Relaxed structures from a DFT study of the etch step *Ni + *Cl → NiCl(g) (the Ni is an adatom, and takes Cl from the terrace) on NiAl(110) with 1.1 Cl per nm² on its terrace

They can include metastable forms and reference structures, such as a clean host or a free molecule. Learned potentials proposed many of the starting structures, and made any amorphous part.

A slab (32 Al, 1 Cl and 33 Ni atoms), relaxed in r2SCAN+rVV10 with the first 32 atoms held:
66
Lattice="11.4299 0 0 -5.7149 8.0822 0 0 0 20" pbc="T T F"
Al 1.429 0 6
Al 4.286 0 6
Al 7.144 0 6
Al 10.001 0 6
Ni 0 2.021 6
Ni 2.857 2.021 6
Ni 5.715 2.021 6
Ni 8.572 2.021 6
Al -1.429 4.041 6
Al 1.429 4.041 6
Al 4.286 4.041 6
Al 7.144 4.041 6
Ni -2.857 6.062 6
Ni 0 6.062 6
Ni 2.857 6.062 6
Ni 5.715 6.062 6
Ni 0 0 8.021
Ni 2.857 0 8.021
Ni 5.715 0 8.021
Ni 8.572 0 8.021
Al -1.429 2.021 8.021
Al 1.429 2.021 8.021
Al 4.286 2.021 8.021
Al 7.144 2.021 8.021
Ni -2.857 4.041 8.021
Ni 0 4.041 8.021
Ni 2.858 4.041 8.021
Ni 5.715 4.041 8.021
Al -4.286 6.062 8.021
Al -1.429 6.062 8.021
Al 1.429 6.062 8.021
Al 4.286 6.062 8.021
Al 4.287 0.014 10.027
Ni -0.01 1.984 10.021
Ni 2.849 2.03 10.037
Ni 5.724 2.03 10.037
Ni 8.582 1.985 10.02
Al -1.429 4.037 10.01
Al 1.39 4.033 9.993
Al 7.182 4.034 9.993
Ni -2.839 6.07 9.995
Ni -0.018 6.069 9.994
Al 4.286 8.049 10.033
Al 1.435 8.071 10.05
Al 4.286 4.014 10.088
Ni 2.868 6.039 10.074
Ni 5.704 6.039 10.074
Al -4.293 8.071 10.051
Ni 2.877 0.005 11.937
Ni 5.698 0.005 11.939
Ni -2.822 4.041 11.933
Ni -0.035 4.041 11.933
Ni 2.635 4.036 11.964
Ni 5.937 4.037 11.964
Ni 2.857 8.079 11.98
Ni 5.711 8.08 11.983
Al 1.404 1.992 12.146
Al 4.286 2.023 12.136
Al 7.169 1.993 12.147
Al -1.429 2.076 12.063
Al 4.286 5.88 12.135
Al -4.211 6.068 12.105
Al -1.428 6.072 12.14
Al 1.354 6.067 12.107
Ni 4.287 3.897 13.556
Cl 4.29 7.446 13.863

A slab (32 Al, 1 Cl and 33 Ni atoms), relaxed in r2SCAN+rVV10 with the first 32 atoms held:
66
Lattice="11.4299 0 0 -5.7149 8.0822 0 0 0 20" pbc="T T F"
Al 1.429 0 6
Al 4.286 0 6
Al 7.144 0 6
Al 10.001 0 6
Ni 0 2.021 6
Ni 2.857 2.021 6
Ni 5.715 2.021 6
Ni 8.572 2.021 6
Al -1.429 4.041 6
Al 1.429 4.041 6
Al 4.286 4.041 6
Al 7.144 4.041 6
Ni -2.857 6.062 6
Ni 0 6.062 6
Ni 2.857 6.062 6
Ni 5.715 6.062 6
Ni 0 0 8.021
Ni 2.857 0 8.021
Ni 5.715 0 8.021
Ni 8.572 0 8.021
Al -1.429 2.021 8.021
Al 1.429 2.021 8.021
Al 4.286 2.021 8.021
Al 7.144 2.021 8.021
Ni -2.857 4.041 8.021
Ni 0 4.041 8.021
Ni 2.858 4.041 8.021
Ni 5.715 4.041 8.021
Al -4.286 6.062 8.021
Al -1.429 6.062 8.021
Al 1.429 6.062 8.021
Al 4.286 6.062 8.021
Al 4.292 0.015 10.024
Ni -0.024 2.004 10.016
Ni 2.837 2.021 10.014
Ni 8.577 2.009 10.031
Al -1.42 4.038 10.014
Al 1.412 4.034 10.029
Al 7.196 4.048 9.974
Ni -2.832 6.08 9.994
Ni -0.003 6.062 10.006
Ni 2.849 6.052 10.026
Ni 5.698 6.053 10.023
Al -4.302 8.077 10.031
Al 1.435 8.081 10.038
Al 4.275 8.063 10.039
Ni 5.749 2.034 10.077
Al 4.265 4.035 10.072
Ni 5.892 4.094 11.842
Ni 5.726 0.003 11.919
Ni -2.813 4.03 11.911
Ni -0.037 4.031 11.935
Ni 5.68 8.043 11.944
Ni -2.867 8.077 11.917
Ni 2.731 4.037 12.01
Ni 2.848 8.066 11.958
Al 1.388 1.992 12.142
Al 4.232 2 12.087
Al -4.249 6.082 12.111
Al -1.428 6.071 12.136
Al 1.403 6.063 12.148
Al 9.988 1.998 12.155
Al 4.267 5.979 12.202
Al 7.135 2.019 12.356
Ni 4.54 3.741 13.616
Cl 6.155 2.604 14.576

A slab (32 Al, 1 Cl and 33 Ni atoms), relaxed in r2SCAN+rVV10 with the first 32 atoms held:
66
Lattice="11.4299 0 0 -5.7149 8.0822 0 0 0 20" pbc="T T F"
Al 1.429 0 6
Al 4.286 0 6
Al 7.144 0 6
Al 10.001 0 6
Ni 0 2.021 6
Ni 2.857 2.021 6
Ni 5.715 2.021 6
Ni 8.572 2.021 6
Al -1.429 4.041 6
Al 1.429 4.041 6
Al 4.286 4.041 6
Al 7.144 4.041 6
Ni -2.857 6.062 6
Ni 0 6.062 6
Ni 2.857 6.062 6
Ni 5.715 6.062 6
Ni 0 0 8.021
Ni 2.857 0 8.021
Ni 5.715 0 8.021
Ni 8.572 0 8.021
Al -1.429 2.021 8.021
Al 1.429 2.021 8.021
Al 4.286 2.021 8.021
Al 7.144 2.021 8.021
Ni -2.857 4.041 8.021
Ni 0 4.041 8.021
Ni 2.858 4.041 8.021
Ni 5.715 4.041 8.021
Al -4.286 6.062 8.021
Al -1.429 6.062 8.021
Al 1.429 6.062 8.021
Al 4.286 6.062 8.021
Al 1.436 0.028 10.017
Al 4.292 0.012 10.031
Al 9.992 0.006 10.022
Ni -0.005 2.048 10.026
Ni 2.855 2.045 10.025
Ni 5.731 2.025 10.035
Ni 8.564 2.013 9.997
Al -1.456 4.047 9.986
Al 4.334 4.053 10.01
Al 7.137 4.053 10.032
Ni 2.845 6.047 10.033
Ni -2.856 6.079 10.007
Ni -0.003 6.056 10.041
Al 1.425 8.074 10.025
Al 1.418 4.046 10.094
Ni 5.729 6.09 10.078
Ni 0.004 0.046 11.892
Ni 2.851 0.03 11.932
Ni -2.857 4.046 11.905
Ni 3.033 4.04 11.928
Ni 0.01 8.066 11.941
Ni 2.849 8.063 11.935
Ni -0.224 4.048 11.966
Ni 5.759 4.005 11.988
Al 4.304 1.987 12.127
Al 7.167 1.988 12.122
Al 9.961 1.996 12.145
Al 1.425 2.057 12.147
Al -4.253 6.117 12.144
Al 1.425 6.031 12.162
Al -1.465 6.099 12.157
Al 4.288 6.111 12.152
Ni 1.425 4.039 13.547
Cl 5.774 5.329 13.999

A slab (32 Al, 1 Cl and 33 Ni atoms, net moment 0.7 μB), relaxed in r2SCAN+rVV10 with the first 32 atoms held:
66
Lattice="11.4299 0 0 -5.7149 8.0822 0 0 0 22.5" pbc="T T F"
Al 1.429 0 6
Al 4.286 0 6
Al 7.144 0 6
Al 10.001 0 6
Ni 0 2.021 6
Ni 2.857 2.021 6
Ni 5.715 2.021 6
Ni 8.572 2.021 6
Al -1.429 4.041 6
Al 1.429 4.041 6
Al 4.286 4.041 6
Al 7.144 4.041 6
Ni -2.857 6.062 6
Ni 0 6.062 6
Ni 2.857 6.062 6
Ni 5.715 6.062 6
Ni 0 0 8.021
Ni 2.857 0 8.021
Ni 5.715 0 8.021
Ni 8.572 0 8.021
Al -1.429 2.021 8.021
Al 1.429 2.021 8.021
Al 4.286 2.021 8.021
Al 7.144 2.021 8.021
Ni -2.857 4.041 8.021
Ni 0 4.041 8.021
Ni 2.858 4.041 8.021
Ni 5.715 4.041 8.021
Al -4.286 6.062 8.021
Al -1.429 6.062 8.021
Al 1.429 6.062 8.021
Al 4.286 6.062 8.021
Al 4.287 0.014 10.027
Ni -0.011 1.984 10.022
Ni 2.847 2.029 10.037
Ni 5.727 2.03 10.038
Ni 8.583 1.985 10.02
Al -1.429 4.037 10.009
Al 1.39 4.032 9.991
Al 7.183 4.033 9.991
Ni -2.839 6.069 9.995
Ni -0.017 6.069 9.995
Al 4.286 8.048 10.032
Al 1.436 8.071 10.05
Al 4.286 4.013 10.09
Ni 2.867 6.038 10.074
Ni 5.704 6.038 10.074
Al -4.295 8.071 10.051
Ni 2.876 0.004 11.936
Ni 5.699 0.004 11.938
Ni -2.821 4.041 11.932
Ni -0.036 4.041 11.932
Ni 2.627 4.035 11.967
Ni 5.945 4.036 11.966
Ni 2.859 8.079 11.98
Ni 5.708 8.08 11.983
Al 1.403 1.989 12.148
Al 4.287 2.019 12.133
Al 7.169 1.99 12.149
Al -1.429 2.075 12.065
Al 4.286 5.88 12.133
Al -4.211 6.068 12.107
Al -1.428 6.072 12.14
Al 1.354 6.068 12.109
Ni 4.287 3.897 13.553
Cl 4.291 7.446 13.862

A molecule (1 Cl and 1 Ni atoms, net moment 1 μB), relaxed in r2SCAN+rVV10:
2
pbc="F F F"
Ni -0.031 -0.844 -0.571
Cl 0.031 0.844 0.571

A slab (32 Al, 1 Cl and 33 Ni atoms, net moment 1.1 μB), relaxed in r2SCAN+rVV10 with the first 32 atoms held:
66
Lattice="11.4299 0 0 -5.7149 8.0822 0 0 0 22.5" pbc="T T F"
Al 1.429 0 6
Al 4.286 0 6
Al 7.144 0 6
Al 10.001 0 6
Ni 0 2.021 6
Ni 2.857 2.021 6
Ni 5.715 2.021 6
Ni 8.572 2.021 6
Al -1.429 4.041 6
Al 1.429 4.041 6
Al 4.286 4.041 6
Al 7.144 4.041 6
Ni -2.857 6.062 6
Ni 0 6.062 6
Ni 2.857 6.062 6
Ni 5.715 6.062 6
Ni 0 0 8.021
Ni 2.857 0 8.021
Ni 5.715 0 8.021
Ni 8.572 0 8.021
Al -1.429 2.021 8.021
Al 1.429 2.021 8.021
Al 4.286 2.021 8.021
Al 7.144 2.021 8.021
Ni -2.857 4.041 8.021
Ni 0 4.041 8.021
Ni 2.858 4.041 8.021
Ni 5.715 4.041 8.021
Al -4.286 6.062 8.021
Al -1.429 6.062 8.021
Al 1.429 6.062 8.021
Al 4.286 6.062 8.021
Al 1.429 0.016 10.032
Al 4.286 0 10.035
Al 10.001 0 10.035
Ni -0.001 2.032 10.03
Ni 2.858 2.032 10.03
Ni 5.727 2.007 10.006
Ni 8.56 2.007 10.006
Al -1.457 4.041 10.01
Al 4.314 4.041 10.01
Al 7.143 4.041 10.025
Ni -0.001 6.05 10.03
Ni -2.87 6.075 10.006
Ni 2.859 6.05 10.03
Ni 5.727 6.075 10.007
Al 1.429 8.066 10.032
Al 1.429 4.041 10.085
Ni 0.008 0.019 11.936
Ni 2.85 0.019 11.936
Ni 5.745 4.041 11.934
Ni 8.543 4.041 11.933
Ni 0.007 8.063 11.936
Ni 2.85 8.063 11.936
Ni -0.154 4.042 11.956
Ni 3.011 4.042 11.956
Al 4.321 2.001 12.139
Al 7.144 2.006 12.143
Al 9.967 2.001 12.139
Al -4.286 6.076 12.143
Al -1.463 6.082 12.139
Al 4.321 6.082 12.139
Al 1.429 2.047 12.164
Al 1.429 6.035 12.164
Ni 1.427 4.037 13.654
Cl 1.418 4.01 15.714

A slab (32 Al, 1 Cl and 33 Ni atoms), relaxed in r2SCAN+rVV10 with the first 32 atoms held:
66
Lattice="11.4299 0 0 -5.7149 8.0822 0 0 0 22.5" pbc="T T F"
Al 1.429 0 6
Al 4.286 0 6
Al 7.144 0 6
Al 10.001 0 6
Ni 0 2.021 6
Ni 2.857 2.021 6
Ni 5.715 2.021 6
Ni 8.572 2.021 6
Al -1.429 4.041 6
Al 1.429 4.041 6
Al 4.286 4.041 6
Al 7.144 4.041 6
Ni -2.857 6.062 6
Ni 0 6.062 6
Ni 2.857 6.062 6
Ni 5.715 6.062 6
Ni 0 0 8.021
Ni 2.857 0 8.021
Ni 5.715 0 8.021
Ni 8.572 0 8.021
Al -1.429 2.021 8.021
Al 1.429 2.021 8.021
Al 4.286 2.021 8.021
Al 7.144 2.021 8.021
Ni -2.857 4.041 8.021
Ni 0 4.041 8.021
Ni 2.858 4.041 8.021
Ni 5.715 4.041 8.021
Al -4.286 6.062 8.021
Al -1.429 6.062 8.021
Al 1.429 6.062 8.021
Al 4.286 6.062 8.021
Al 1.429 0.011 10.032
Al 4.29 0 10.023
Al 9.997 0 10.023
Ni 5.729 2.007 9.996
Ni 8.558 2.007 9.996
Al -1.458 4.04 9.999
Al 4.315 4.04 9.999
Al 7.144 4.043 10.016
Ni -2.864 6.072 10
Ni 0.005 6.054 10.026
Ni 2.852 6.054 10.026
Ni 5.721 6.072 10
Al 1.429 8.062 10.029
Ni 0.013 2.031 10.063
Ni 2.844 2.031 10.063
Al 1.429 4.04 10.129
Ni -0.009 0.013 11.919
Ni 2.867 0.013 11.919
Ni 5.756 4.043 11.927
Ni 8.531 4.043 11.926
Ni 0.004 8.059 11.925
Ni 2.853 8.059 11.925
Ni -0.222 4.028 11.96
Ni 3.079 4.028 11.96
Al 4.347 1.992 12.125
Al 7.144 2 12.13
Al 9.94 1.992 12.125
Al -4.286 6.082 12.131
Al -1.462 6.078 12.14
Al 4.32 6.078 12.14
Al 1.429 6.034 12.179
Al 1.429 2.012 12.3
Ni 1.429 4.071 13.573
Cl 1.429 2.212 14.685

A slab (32 Al, 1 Cl and 33 Ni atoms), relaxed in r2SCAN+rVV10 with the first 32 atoms held:
66
Lattice="11.4299 0 0 -5.7149 8.0822 0 0 0 22.5" pbc="T T F"
Al 1.429 0 6
Al 4.286 0 6
Al 7.144 0 6
Al 10.001 0 6
Ni 0 2.021 6
Ni 2.857 2.021 6
Ni 5.715 2.021 6
Ni 8.572 2.021 6
Al -1.429 4.041 6
Al 1.429 4.041 6
Al 4.286 4.041 6
Al 7.144 4.041 6
Ni -2.857 6.062 6
Ni 0 6.062 6
Ni 2.857 6.062 6
Ni 5.715 6.062 6
Ni 0 0 8.021
Ni 2.857 0 8.021
Ni 5.715 0 8.021
Ni 8.572 0 8.021
Al -1.429 2.021 8.021
Al 1.429 2.021 8.021
Al 4.286 2.021 8.021
Al 7.144 2.021 8.021
Ni -2.857 4.041 8.021
Ni 0 4.041 8.021
Ni 2.858 4.041 8.021
Ni 5.715 4.041 8.021
Al -4.286 6.062 8.021
Al -1.429 6.062 8.021
Al 1.429 6.062 8.021
Al 4.286 6.062 8.021
Al 1.439 0.019 10.023
Al 4.276 0.019 10.023
Al 7.136 0.01 10.046
Al 10.009 0.01 10.046
Ni 0.003 2.036 10.008
Ni 2.858 2.049 10.037
Ni 5.713 2.036 10.008
Ni 8.572 2 10.028
Al -1.445 4.041 10.014
Al 7.16 4.041 10.014
Ni -2.857 6.075 10.007
Ni -0.023 6.067 9.999
Ni 2.857 6.083 9.999
Ni 5.738 6.067 9.999
Al 1.456 4.057 10.097
Al 4.259 4.057 10.098
Ni 0.057 0.036 11.937
Ni 2.858 0.039 11.941
Ni 5.659 0.036 11.937
Ni -2.857 4.041 11.938
Ni -0.096 4.04 11.917
Ni 5.811 4.04 11.917
Ni 8.572 0.007 11.992
Al 1.312 6.093 12.036
Al 4.403 6.094 12.036
Al 1.412 2.046 12.114
Al 4.303 2.046 12.114
Al 7.154 2.01 12.148
Al 9.991 2.01 12.148
Al -4.249 6.083 12.144
Al -1.465 6.083 12.144
Ni 2.857 4.068 12.198
Ni 2.857 6.291 13.666
Cl 2.857 4.37 14.57
